Relaxed point defects in MgRu2O6 (P42/mnm)

Each is one defect in a periodic cell, named by the atoms that it adds and removes. Nearby atoms may have rearranged, and its site needn't be the most stable one. Unless it was free, the lattice is the bulk crystal's, which may come from another functional.

One interstitial S atom (Mg8O48Ru16S), relaxed in r2SCAN with the lattice free:
73
Lattice="0.0296 -9.101 0.0013 -4.6807 -4.537 9.1206 -18.7906 0.0566 18.2358" pbc="T T T"
O -0.902 -3.642 1.498
O -0.865 -8.196 1.611
Mg -2.47 -2.099 4.426
O -3.823 -5.407 4.536
O -3.885 -0.814 4.499
Ru -4.688 -9.104 6.059
O -3.274 -7.762 6.146
O -6.019 -5.98 6.143
Ru -4.672 -4.586 6.082
O -3.24 -3.21 6.051
O -6.08 -1.324 6.11
Ru -6.892 -6.955 7.54
O -5.552 -3.598 7.491
O -5.559 -8.234 7.593
Ru -6.909 -2.247 7.642
O -7.873 -7.662 9.064
O -6.17 -5.986 9.07
O -6.113 -10.515 9.168
Mg -9.33 -4.551 9.159
O -7.798 -3.139 9.158
Ru -7.046 -6.792 10.624
Ru -6.966 -11.395 10.699
O -8.415 -10.046 10.71
O -10.287 -8.171 10.701
O -8.421 -5.457 10.668
O -10.318 -3.554 10.723
O -7.963 -7.729 12.007
O -10.764 -5.867 12.012
O -7.899 -12.307 12.094
O -10.786 -10.406 12.122
Ru -9.347 -9.104 12.095
Ru -9.379 -4.497 12.088
Mg -11.594 -6.737 13.603
O -10.217 -3.685 13.623
O -10.15 -8.244 13.656
O -13.21 -5.435 13.653
Mg -11.673 -2.327 13.683
O -13.06 -9.861 13.924
O -12.348 -7.887 15.119
S -13.281 -9.062 15.179
Ru -15.378 -8.356 15.224
O -15.383 -6.148 15.198
Ru -14.033 -4.618 15.216
O -12.618 -3.251 15.278
O -15.627 -1.215 15.271
O -13.013 -9.842 16.435
O -13.097 -5.572 16.606
O -15.025 -3.66 16.557
Ru -16.454 -2.271 16.653
Ru -16.514 -6.727 16.801
O -15.102 -8.073 17.051
O -15.521 -10.542 18.209
Mg -14.073 -4.554 18.21
Mg -18.705 -4.546 18.227
O -17.242 -3.111 18.226
Mg -18.769 0.023 18.234
O -17.353 -7.582 18.349
O -15.653 -5.855 18.315
Ru -16.371 -11.356 19.758
O -17.796 -10 19.82
Ru -16.442 -6.766 19.835
O -17.845 -5.418 19.855
O -20.169 -10.399 21.132
Ru -18.827 -4.42 21.147
O -17.339 -12.246 21.197
Ru -18.727 -9.083 21.229
O -20.146 -5.859 21.216
O -17.352 -7.711 21.258
O -19.887 -3.655 22.487
O -19.586 -8.287 22.82
Mg -21.087 -6.805 22.797
O -22.509 -9.976 25.757
O -22.516 -5.424 25.762
